Relaxed point defects in GaSbHgTe (Pmn21)

Each is one defect in a periodic cell, named by the atoms that it adds and removes. Nearby atoms may have rearranged, and its site needn't be the most stable one. Unless it was free, the lattice is the bulk crystal's, which may come from another functional.

Hg in place of one Sb atom (Ga12Hg13Sb11Te12, charge -2, atomic moments summing to 0.6 μB), relaxed in r2SCAN+rVV10:
48
Lattice="0 8.9768 -6.3264 0 8.9768 6.3264 13.195 0 0" pbc="T T T"
Sb 6.595 9.908 -4.934
Sb 2.209 9.958 -4.794
Sb 10.979 9.976 -4.784
Ga 2.236 7.882 -3.165
Ga 6.595 7.904 -3.213
Ga 10.957 7.893 -3.165
Hg 6.6 11.981 -3.184
Hg 2.141 12.009 -2.998
Hg 11.069 12.038 -3.001
Sb 8.762 8.046 -1.694
Sb 13.193 8.023 -1.72
Sb 4.427 8.051 -1.694
Te 4.398 3.347 -1.351
Te 8.798 3.354 -1.353
Te 4.454 12.402 -1.351
Te 8.746 12.409 -1.359
Te 13.192 3.21 -1.263
Te 0.01 12.524 -1.218
Ga 0.004 10.124 -0.083
Ga 8.783 10.127 -0.053
Ga 4.354 1.046 -0.049
Ga 8.837 1.054 -0.046
Hg 13.19 5.876 -0.025
Hg 4.421 5.959 0.038
Hg 8.768 5.959 0.043
Ga 4.408 10.122 -0.041
Ga 13.183 0.806 0.069
Hg 4.379 15.021 0.062
Hg 8.807 15.024 0.058
Hg 0.025 15.388 0.358
Sb 2.21 9.86 1.399
Sb 6.6 9.914 1.44
Sb 10.981 9.892 1.387
Te 2.222 5.523 1.73
Te 10.971 5.557 1.743
Te 6.593 5.638 1.842
Te 6.599 14.58 1.823
Te 2.285 14.524 1.932
Te 10.924 14.548 1.91
Ga 2.065 7.794 3.115
Ga 11.122 7.845 3.112
Ga 6.597 7.925 3.219
Hg 11.046 11.874 3.244
Hg 6.597 11.955 3.218
Hg 2.146 11.844 3.254
Sb 4.318 8.026 4.533
Sb 8.871 8.035 4.537
Hg 13.192 8.086 4.48

Hg in place of one Ga atom (Ga11Hg13Sb12Te12, charge -1), relaxed in r2SCAN+rVV10:
48
Lattice="0 8.9768 -6.3264 0 8.9768 6.3264 13.195 0 0" pbc="T T T"
Sb 6.597 9.925 -4.881
Sb 2.269 9.943 -4.817
Sb 10.927 9.943 -4.819
Ga 2.229 7.901 -3.175
Ga 6.594 7.896 -3.185
Ga 10.962 7.906 -3.172
Hg 6.601 11.945 -3.068
Hg 2.258 11.963 -3.026
Hg 10.955 11.956 -3.021
Sb 4.413 8.003 -1.68
Sb 8.774 8.005 -1.679
Sb 13.193 8.041 -1.723
Te 0.001 3.535 -1.436
Te 4.386 3.362 -1.343
Te 8.811 3.362 -1.349
Te 0.006 12.357 -1.324
Te 4.439 12.376 -1.271
Te 8.764 12.378 -1.275
Hg 0.001 1.093 -0.027
Ga 4.397 1.083 -0.004
Ga 8.796 1.086 -0.004
Ga 0.001 10.064 -0.039
Ga 4.398 10.058 -0.016
Ga 8.793 10.061 -0.017
Hg 4.422 5.936 0.076
Hg 8.764 5.934 0.072
Hg 13.184 5.994 0.057
Hg 4.408 15.002 0.089
Hg 8.784 14.999 0.091
Hg 13.185 14.96 0.052
Sb 2.197 9.918 1.454
Sb 6.597 9.921 1.462
Sb 10.997 9.915 1.45
Te 2.207 5.54 1.792
Te 10.974 5.539 1.794
Te 2.203 14.6 1.814
Te 10.984 14.6 1.821
Te 6.593 5.577 1.87
Te 6.594 14.572 1.853
Ga 2.187 7.828 3.091
Ga 11.002 7.828 3.09
Ga 6.596 7.888 3.15
Hg 2.171 11.996 3.207
Hg 11.03 11.989 3.207
Hg 6.596 11.959 3.256
Sb 13.191 7.959 4.537
Sb 4.379 8.037 4.602
Sb 8.811 8.038 4.604

Ga in place of one Te atom (Ga13Hg12Sb12Te11, charge +1), loosely relaxed in r2SCAN+rVV10:
48
Lattice="0 8.9768 -6.3264 0 8.9768 6.3264 13.195 0 0" pbc="T T T"
Sb 11.037 9.903 -4.853
Sb 2.149 9.911 -4.845
Sb 6.594 9.976 -4.835
Hg 10.674 12.063 -3.257
Ga 2.168 7.829 -3.201
Ga 11.024 7.822 -3.208
Ga 6.597 7.901 -3.182
Hg 2.451 12.075 -3.23
Hg 6.567 12.04 -3.064
Sb 13.192 7.84 -1.698
Sb 4.377 8.005 -1.73
Sb 8.816 7.995 -1.729
Te 0 3.364 -1.377
Te 4.385 3.415 -1.331
Te 8.815 3.398 -1.332
Te 4.365 12.398 -1.234
Te 8.787 12.388 -1.249
Ga 0.098 12.202 -1.084
Hg 13.18 14.642 -0.406
Ga 0.022 9.924 -0.165
Ga 4.391 1.142 0.008
Ga 8.796 1.123 0.005
Ga 13.192 1.135 -0.032
Ga 4.384 10.039 -0.031
Ga 8.82 10.033 -0.033
Hg 13.182 5.819 0.111
Hg 4.42 5.979 0.084
Hg 8.752 5.963 0.084
Hg 8.821 15.015 0.14
Hg 4.358 15.035 0.163
Sb 2.172 9.969 1.42
Sb 6.602 9.953 1.441
Sb 11.05 9.976 1.399
Te 2.069 14.577 1.725
Te 11.109 14.564 1.715
Te 6.596 14.592 1.827
Te 6.584 5.643 1.884
Te 2.194 5.674 1.874
Te 10.984 5.671 1.879
Ga 2.176 7.984 3.177
Ga 6.588 7.955 3.175
Ga 11.011 7.992 3.167
Hg 6.598 11.99 3.246
Hg 10.961 12.033 3.182
Hg 2.238 12.051 3.182
Sb 8.802 8.059 4.64
Sb 13.188 8.073 4.65
Sb 4.381 8.066 4.652

Ga in place of one Te atom (Ga13Hg12Sb12Te11, charge +3), relaxed in r2SCAN+rVV10:
48
Lattice="0 8.9768 -6.3264 0 8.9768 6.3264 13.195 0 0" pbc="T T T"
Sb 2.198 9.832 -4.897
Sb 10.992 9.818 -4.896
Sb 6.598 9.921 -4.826
Hg 2.667 11.94 -3.3
Hg 10.49 11.909 -3.291
Ga 2.23 7.804 -3.184
Ga 6.591 7.847 -3.197
Ga 10.951 7.792 -3.184
Hg 6.592 11.89 -2.969
Ga 0.026 13.8 -2.55
Sb 13.187 7.974 -1.773
Sb 4.402 7.989 -1.71
Sb 8.779 7.982 -1.706
Te 4.393 3.355 -1.326
Te 8.81 3.352 -1.314
Te 13.192 3.411 -1.301
Te 4.391 12.394 -1.217
Te 8.79 12.393 -1.208
Ga 4.412 10.029 -0.053
Ga 8.771 10.025 -0.055
Ga 4.432 1.085 -0.012
Ga 8.764 1.073 -0.016
Ga 13.191 1.15 0.006
Hg 4.578 5.906 0.01
Hg 8.626 5.91 0.032
Hg 13.189 5.97 0.086
Ga 13.191 9.619 0.223
Hg 4.453 15.033 0.15
Hg 8.729 15.046 0.151
Hg 13.186 15.221 0.279
Sb 6.592 9.923 1.446
Sb 10.93 9.941 1.48
Sb 2.255 9.951 1.484
Te 2.224 5.633 1.848
Te 2.213 14.506 1.804
Te 10.967 14.495 1.803
Te 6.591 5.512 1.924
Te 10.973 5.605 1.862
Te 6.593 14.507 1.888
Ga 6.59 7.871 3.085
Ga 2.254 7.922 3.197
Ga 10.941 7.907 3.188
Hg 6.61 11.903 3.293
Hg 2.171 11.967 3.297
Hg 11.019 11.951 3.298
Sb 4.457 8.025 4.641
Sb 8.733 8.023 4.629
Sb 13.192 8.081 4.602

Ga in place of one Te atom (Ga13Hg12Sb12Te11, charge -1), loosely relaxed in r2SCAN+rVV10:
48
Lattice="0 8.9768 -6.3264 0 8.9768 6.3264 13.195 0 0" pbc="T T T"
Sb 6.6 9.882 -4.938
Sb 2.189 10.089 -4.74
Sb 11.024 10.087 -4.743
Ga 2.156 7.87 -3.271
Ga 11.043 7.87 -3.274
Hg 6.595 12.016 -3.307
Ga 6.601 7.898 -3.16
Hg 2.203 11.976 -2.597
Hg 10.996 11.962 -2.588
Sb 0.001 7.849 -1.707
Sb 4.358 8.002 -1.74
Sb 8.843 8.006 -1.74
Te 0.01 3.376 -1.369
Te 4.386 3.396 -1.346
Te 8.825 3.389 -1.35
Ga 0.009 12.222 -1.319
Te 4.628 12.365 -1.263
Te 8.571 12.358 -1.264
Hg 13.186 14.653 -0.531
Ga 13.19 10.008 -0.245
Ga 4.337 1.109 -0.012
Ga 8.865 1.111 -0.002
Ga 4.419 10.038 -0.03
Ga 8.779 10.034 -0.018
Ga 0.01 1.161 0.057
Hg 4.315 5.995 0.102
Hg 8.889 5.985 0.085
Hg 4.335 14.976 0.138
Hg 8.841 14.969 0.123
Hg 13.186 5.867 0.167
Sb 11.043 9.946 1.373
Sb 2.157 9.954 1.363
Sb 6.595 9.87 1.49
Te 2.04 14.574 1.706
Te 11.139 14.572 1.697
Te 6.604 5.655 1.805
Te 6.596 14.601 1.834
Te 2.198 5.565 1.929
Te 10.989 5.558 1.936
Ga 2.165 7.94 3.095
Ga 11.017 7.935 3.1
Ga 6.592 7.893 3.24
Hg 2.219 12.007 3.157
Hg 6.603 11.977 3.218
Hg 11.001 12.013 3.155
Sb 4.333 8.032 4.64
Sb 8.85 8.039 4.642
Sb 13.19 8.142 4.627

Ga in place of one Te atom (Ga13Hg12Sb12Te11, charge -3), loosely relaxed in r2SCAN+rVV10:
48
Lattice="0 8.9768 -6.3264 0 8.9768 6.3264 13.195 0 0" pbc="T T T"
Sb 2.213 10.015 -4.893
Sb 6.599 9.96 -4.898
Sb 10.978 10.02 -4.896
Ga 6.604 7.932 -3.195
Ga 2.175 7.972 -3.219
Ga 11.025 7.976 -3.223
Hg 6.605 11.946 -3.001
Hg 1.767 11.933 -2.904
Hg 11.446 11.934 -2.905
Sb 0.001 8.111 -1.678
Sb 4.388 8.087 -1.722
Sb 8.815 8.089 -1.72
Te 4.343 12.338 -1.381
Te 8.868 12.345 -1.384
Te 0.005 3.382 -1.327
Te 4.391 3.362 -1.318
Te 8.81 3.371 -1.323
Ga 0.01 12.348 -1.172
Hg -0.001 14.614 -0.167
Ga -0.001 1.04 -0.056
Ga 4.383 1.024 -0.057
Ga 8.808 1.031 -0.064
Ga 0.003 10.239 -0.058
Hg 13.188 6.004 0.038
Ga 4.38 10.109 0.007
Ga 8.821 10.115 0.006
Hg 4.341 6.027 0.051
Hg 8.85 6.033 0.058
Hg 4.359 14.858 0.094
Hg 8.829 14.858 0.093
Sb 2.177 9.9 1.479
Sb 6.601 9.934 1.465
Sb 11.025 9.905 1.481
Te 2.195 5.573 1.818
Te 6.595 5.554 1.766
Te 10.994 5.58 1.827
Te 2.145 14.636 1.859
Te 6.595 14.587 1.865
Te 11.045 14.639 1.855
Ga 6.593 7.832 3.1
Ga 2.183 7.861 3.142
Ga 11.001 7.869 3.145
Hg 2.196 12.009 3.197
Hg 11.008 12.016 3.198
Hg 6.6 11.976 3.266
Sb 4.406 7.943 4.611
Sb 8.776 7.944 4.611
Sb 13.191 7.962 4.65

Ga in place of one Te atom (Ga13Hg12Sb12Te11, charge +2, atomic moments summing to 0.5 μB), relaxed in r2SCAN+rVV10:
48
Lattice="0 8.9768 -6.3264 0 8.9768 6.3264 13.195 0 0" pbc="T T T"
Sb 2.16 9.868 -4.922
Sb 10.988 9.885 -4.911
Sb 6.573 9.951 -4.857
Hg 2.515 12.023 -3.344
Hg 10.496 12.021 -3.344
Ga 10.983 7.844 -3.222
Ga 2.189 7.862 -3.193
Ga 6.59 7.879 -3.219
Hg 6.505 11.993 -3.06
Sb 4.396 7.995 -1.733
Sb 8.784 7.992 -1.74
Sb 13.181 7.977 -1.748
Te 13.181 3.413 -1.366
Te 4.397 3.399 -1.338
Te 8.783 3.395 -1.337
Te 8.723 12.399 -1.269
Te 4.279 12.392 -1.227
Ga 0.547 12.42 -0.723
Ga 13.167 1.155 -0.056
Ga 0.033 9.96 -0.054
Ga 8.808 10.041 -0.074
Ga 4.402 1.117 -0.036
Ga 8.759 1.105 -0.04
Ga 4.399 10.021 -0.049
Hg 0.061 14.971 0.011
Hg 4.398 5.969 0.074
Hg 8.74 5.969 0.074
Hg 13.154 5.952 0.069
Hg 8.821 15.043 0.093
Hg 4.445 15.067 0.112
Sb 6.608 9.944 1.415
Sb 11.012 9.978 1.405
Sb 2.217 9.911 1.456
Te 2.155 5.637 1.832
Te 6.563 5.59 1.846
Te 10.975 5.638 1.837
Te 2.248 14.542 1.829
Te 11.041 14.53 1.764
Te 6.626 14.559 1.815
Ga 6.581 7.906 3.087
Ga 10.971 7.936 3.129
Ga 2.179 7.892 3.191
Hg 6.59 11.956 3.237
Hg 2.21 11.941 3.267
Hg 10.955 11.964 3.25
Sb 4.409 8.062 4.599
Sb 8.758 8.056 4.587
Sb 13.162 8.073 4.606

Ga in place of one Te atom (Ga13Hg12Sb12Te11, charge -2, atomic moments summing to 0.6 μB), loosely relaxed in r2SCAN+rVV10:
48
Lattice="0 8.9768 -6.3264 0 8.9768 6.3264 13.195 0 0" pbc="T T T"
Sb 6.599 9.902 -4.923
Sb 2.209 10.06 -4.808
Sb 10.997 10.06 -4.809
Ga 2.158 7.918 -3.246
Ga 6.601 7.909 -3.164
Ga 11.044 7.919 -3.245
Hg 6.599 11.997 -3.215
Hg 2.057 11.965 -2.718
Hg 11.146 11.966 -2.717
Sb 0.004 7.987 -1.68
Sb 4.364 8.041 -1.732
Sb 8.837 8.042 -1.733
Te 0.006 3.377 -1.348
Te 4.392 3.375 -1.33
Te 8.815 3.374 -1.331
Ga 0.008 12.248 -1.28
Te 4.527 12.36 -1.312
Te 8.677 12.359 -1.314
Hg 13.191 14.622 -0.437
Ga 0 10.127 -0.13
Ga 0.005 1.111 0.021
Ga 4.357 1.056 -0.04
Ga 8.841 1.06 -0.035
Ga 4.405 10.072 -0.016
Ga 8.796 10.071 -0.014
Hg 13.191 5.926 0.092
Hg 4.304 6.008 0.074
Hg 8.89 6.005 0.071
Hg 4.336 14.919 0.144
Hg 8.847 14.915 0.138
Sb 2.178 9.936 1.425
Sb 11.023 9.935 1.429
Sb 6.6 9.889 1.479
Te 6.598 5.616 1.769
Te 2.061 14.605 1.773
Te 11.123 14.606 1.768
Te 2.189 5.567 1.881
Te 11 5.569 1.884
Te 6.594 14.59 1.86
Ga 2.177 7.908 3.114
Ga 11.006 7.91 3.116
Ga 6.593 7.855 3.181
Hg 2.211 12.026 3.175
Hg 6.603 11.967 3.242
Hg 10.998 12.031 3.174
Sb 4.364 7.973 4.63
Sb 8.82 7.977 4.632
Sb 13.189 8.083 4.631

Ga in place of one Hg atom (Ga13Hg11Sb12Te12, charge +1), relaxed in r2SCAN+rVV10:
48
Lattice="0 8.9768 -6.3264 0 8.9768 6.3264 13.195 0 0" pbc="T T T"
Sb 6.596 9.904 -4.897
Sb 2.187 9.902 -4.845
Sb 11.002 9.903 -4.846
Ga 2.179 7.847 -3.151
Ga 6.594 7.888 -3.195
Ga 11.006 7.85 -3.149
Hg 6.599 11.944 -3.106
Hg 2.192 11.97 -3.092
Hg 11.014 11.964 -3.085
Sb 4.395 8.037 -1.706
Sb 8.79 8.034 -1.703
Sb 13.191 7.891 -1.586
Te 4.4 12.384 -1.365
Te 8.799 12.382 -1.366
Te 4.401 3.361 -1.293
Te 8.795 3.359 -1.297
Te 0.002 3.463 -1.303
Te 0.005 12.349 -1.333
Ga 4.378 1.036 -0.033
Ga 8.811 1.038 -0.035
Ga 13.192 1.111 0.007
Hg 4.44 5.97 0.047
Hg 8.759 5.962 0.047
Ga 0.002 10.06 -0.004
Ga 4.392 10.098 -0.042
Ga 8.801 10.097 -0.041
Ga 13.19 5.806 0.112
Hg 4.424 14.956 0.075
Hg 8.766 14.953 0.074
Hg 13.186 14.977 0.072
Sb 6.597 9.969 1.435
Sb 2.201 9.985 1.462
Sb 10.995 9.985 1.459
Te 2.104 5.628 1.728
Te 11.087 5.626 1.734
Te 6.596 5.587 1.837
Te 2.199 14.578 1.807
Te 6.594 14.559 1.85
Te 10.986 14.578 1.813
Ga 2.173 7.925 3.105
Ga 6.595 7.911 3.098
Ga 11.016 7.927 3.105
Hg 2.248 12.038 3.243
Hg 10.953 12.033 3.244
Hg 6.595 11.97 3.265
Sb 4.388 7.993 4.579
Sb 8.801 7.992 4.58
Sb 13.192 8.059 4.613

Ga in place of one Hg atom (Ga13Hg11Sb12Te12, charge -1), relaxed in r2SCAN+rVV10:
48
Lattice="0 8.9768 -6.3264 0 8.9768 6.3264 13.195 0 0" pbc="T T T"
Sb 2.216 9.964 -4.926
Sb 10.962 9.978 -4.942
Sb 6.586 10.003 -4.826
Ga 11.051 7.953 -3.269
Ga 2.135 7.941 -3.248
Ga 6.597 7.898 -3.212
Hg 6.581 12.111 -3.092
Hg 2.23 11.859 -2.996
Hg 10.984 11.856 -2.997
Sb 4.367 8.026 -1.781
Sb 8.827 8.037 -1.778
Sb 13.181 7.811 -1.737
Te 0.02 3.438 -1.393
Te 4.408 3.43 -1.387
Te 8.794 3.441 -1.403
Te 0.005 12.305 -1.295
Te 4.412 12.354 -1.267
Te 8.779 12.354 -1.287
Ga 4.434 1.15 -0.053
Ga 8.733 1.167 -0.058
Ga 13.191 1.163 -0.057
Ga 0.002 9.923 -0.141
Ga 4.426 10.019 -0.047
Ga 8.784 10.033 -0.045
Hg 4.242 6.017 0.058
Hg 8.95 6.022 0.052
Hg 4.339 15.003 0.065
Hg 8.85 14.985 0.064
Hg 13.19 14.959 0.075
Ga 13.182 5.784 0.383
Sb 2.188 9.875 1.394
Sb 11.018 9.889 1.405
Sb 6.604 9.901 1.457
Te 6.595 5.628 1.704
Te 2.193 14.571 1.828
Te 6.592 14.608 1.771
Te 10.998 14.569 1.832
Te 2.331 5.546 2.082
Te 10.843 5.556 2.091
Ga 6.604 7.846 3.118
Ga 2.207 7.917 3.167
Ga 10.981 7.924 3.17
Hg 2.214 11.909 3.19
Hg 11.008 11.914 3.212
Hg 6.595 12.023 3.16
Sb 4.414 8.062 4.611
Sb 8.778 8.063 4.625
Sb 13.192 8.057 4.635
